Relaxed structures: Fm-3m PbS(111) on Pnma GeS(100)

2 cells of PbS(111) on 2 of GeS(100), with [10-1] along [001]; the film is strained by +4.9% and −1.1% in the plane and −2.1% along its normal. The learned potential PET-MAD placed the film on the substrate, for up to three pairs of terminations. DFT then relaxed up to 6 Å on each side of the interface, with the rest of the substrate held and the rest of the film rigid, and the same atoms of each slab alone.

The interface (20 Ge, 14 Pb and 34 S atoms), relaxed in r2SCAN+rVV10:
68
Lattice="0 4.4093 0 -7.2042 0 0 0 0 64" pbc="T T F"
Ge -4.503 2.646 7.255
Ge -0.901 2.646 7.255
S -6.301 4.247 7.565
S -2.699 4.247 7.565
S -4.499 2.056 9.596
S -0.897 2.056 9.596
Ge -6.3 0.457 9.898
Ge -2.698 0.457 9.898
Ge -4.503 3.83 12.619
Ge -0.9 3.83 12.619
S -6.304 2.235 12.915
S -2.702 2.235 12.915
S -4.503 0.03 14.984
S -0.9 0.03 14.984
Ge -6.304 1.626 15.28
Ge -2.702 1.626 15.28
Ge -4.503 2.784 17.879
Ge -0.9 2.784 17.879
S -6.304 4.379 18.174
S -2.702 4.379 18.174
S -4.503 2.174 20.244
S -0.9 2.174 20.244
Ge -6.304 0.579 20.539
Ge -2.702 0.579 20.539
Ge -4.503 3.83 23.138
Ge -0.9 3.83 23.138
S -6.304 2.235 23.433
S -2.702 2.235 23.433
S -4.503 0.03 25.503
S -0.9 0.03 25.503
Ge -6.304 1.626 25.799
Ge -2.702 1.626 25.799
Ge -4.521 2.673 28.519
Ge -0.904 2.689 28.497
S -6.313 4.284 28.81
S -2.714 4.28 28.781
S -4.513 2.091 30.881
S -0.919 2.053 30.853
Ge -2.738 0.471 31.117
Ge -6.298 0.472 31.167
Pb -1.111 3.751 33.84
S -7.125 1.57 35.086
S -3.362 3.752 35.196
Pb -2.367 1.552 36.782
Pb -5.898 3.736 36.869
S -4.772 1.563 38.49
S -1.05 3.755 38.534
Pb -7.19 1.553 40.185
Pb -3.588 3.758 40.185
S -2.387 1.553 41.864
S -5.989 3.758 41.864
Pb -4.789 1.553 43.544
Pb -1.187 3.758 43.544
S -7.19 1.553 45.223
S -3.588 3.758 45.223
Pb -2.387 1.553 46.903
Pb -5.989 3.758 46.903
S -4.789 1.553 48.582
S -1.187 3.758 48.582
Pb -7.19 1.553 50.261
Pb -3.588 3.758 50.261
S -6.152 3.757 51.919
S -2.376 1.551 51.988
Pb -1.281 3.759 53.612
Pb -4.848 1.551 53.667
S -3.876 3.756 55.247
S -7.171 1.55 55.421
Pb -6.025 3.756 56.707

The strained slab of Fm-3m PbS(111) alone (14 Pb and 14 S atoms), relaxed in r2SCAN+rVV10:
28
Lattice="0 4.4093 0 -7.2042 0 0 0 0 36" pbc="T T F"
Pb -1.158 3.764 6.555
S -7.197 1.56 7.818
S -3.334 3.762 7.984
Pb -2.364 1.558 9.557
Pb -5.927 3.757 9.64
S -4.806 1.557 11.246
S -1.05 3.76 11.31
Pb -0.003 1.554 12.961
Pb -3.605 3.759 12.961
S -2.405 1.554 14.64
S -6.007 3.759 14.64
Pb -4.806 1.554 16.319
Pb -1.204 3.759 16.319
S -0.003 1.554 17.999
S -3.605 3.759 17.999
Pb -2.405 1.554 19.678
Pb -6.007 3.759 19.678
S -4.806 1.554 21.358
S -1.204 3.759 21.358
Pb -0.003 1.554 23.037
Pb -3.605 3.759 23.037
S -6.169 3.758 24.694
S -2.394 1.552 24.764
Pb -4.865 1.552 26.442
Pb -1.298 3.76 26.387
S -3.893 3.757 28.022
S -7.189 1.551 28.196
Pb -6.042 3.757 29.483
